Relaxed crystal structures

K3YF6 (P21/c), relaxed in PBE:
{"group": "P2_1/n", "cell": {"a": 6.407, "b": 6.641, "c": 9.171, "beta": 90.66}, "sites": [["Y", "2a", 0, 0, 0], ["K", "2d", 0, 0, 0.5], ["K", "4e", 0.518, 0.9494, 0.2441], ["F", "4e", 0.1179, 0.0613, 0.2211], ["F", "4e", 0.7252, 0.1798, 0.0513], ["F", "4e", 0.1708, 0.2665, 0.9247]]}

KIF4 (I4/mcm), relaxed in PBE:
{"group": "I4/mcm", "cell": {"a": 6.506, "c": 11.68}, "sites": [["K", "4a", 0, 0, 0.25], ["I", "4d", 0, 0.5, 0], ["F", "16l", 0.1574, 0.6574, 0.1259]]}

K3LaF6 (P21/c), relaxed in PBE:
{"group": "P2_1/n", "cell": {"a": 6.548, "b": 6.769, "c": 9.431, "beta": 91.31}, "sites": [["La", "2a", 0, 0, 0], ["K", "2d", 0, 0, 0.5], ["K", "4e", 0.5207, 0.9486, 0.2419], ["F", "4e", 0.1309, 0.0732, 0.2278], ["F", "4e", 0.7128, 0.1832, 0.0578], ["F", "4e", 0.1785, 0.2754, 0.9166]]}

KSbF6 (Fm-3m), relaxed in PBE:
{"group": "Fm-3m", "cell": {"a": 9.21}, "sites": [["Sb", "4a", 0, 0, 0], ["K", "4b", 0.5, 0.5, 0.5], ["F", "24e", 0.2085, 0, 0]]}

KIF6 (Fm-3m), relaxed in PBE:
{"group": "Fm-3m", "cell": {"a": 9.42}, "sites": [["I", "4a", 0, 0, 0], ["K", "4b", 0.5, 0.5, 0.5], ["F", "24e", 0.2137, 0, 0]]}

KSbF6 (Cmcm), relaxed in PBE:
{"group": "Cmcm", "cell": {"a": 7.023, "b": 13.614, "c": 9.184}, "sites": [["Sb", "4c", 0, 0.1429, 0.25], ["K", "4c", 0, 0.8581, 0.25], ["F", "8g", 0.1889, 0.0409, 0.25], ["F", "8g", 0.1944, 0.2421, 0.25], ["F", "8f", 0, 0.1442, 0.0406]]}

KNbF6 (P42/mcm), relaxed in PBE:
{"group": "P4_2/mcm", "cell": {"a": 5.362, "c": 10.076}, "sites": [["Nb", "2a", 0, 0, 0], ["K", "2d", 0.5, 0.5, 0.25], ["F", "4i", 0.2535, 0.2535, 0], ["F", "8o", 0.18, 0.18, 0.3664]]}

KNbF6 (Cmcm), relaxed in PBE:
{"group": "Cmcm", "cell": {"a": 7.042, "b": 13.638, "c": 9.195}, "sites": [["Nb", "4c", 0, 0.1407, 0.25], ["K", "4c", 0, 0.8561, 0.25], ["F", "8g", 0.1852, 0.0379, 0.25], ["F", "8g", 0.1973, 0.2379, 0.25], ["F", "8f", 0, 0.1432, 0.0412]]}
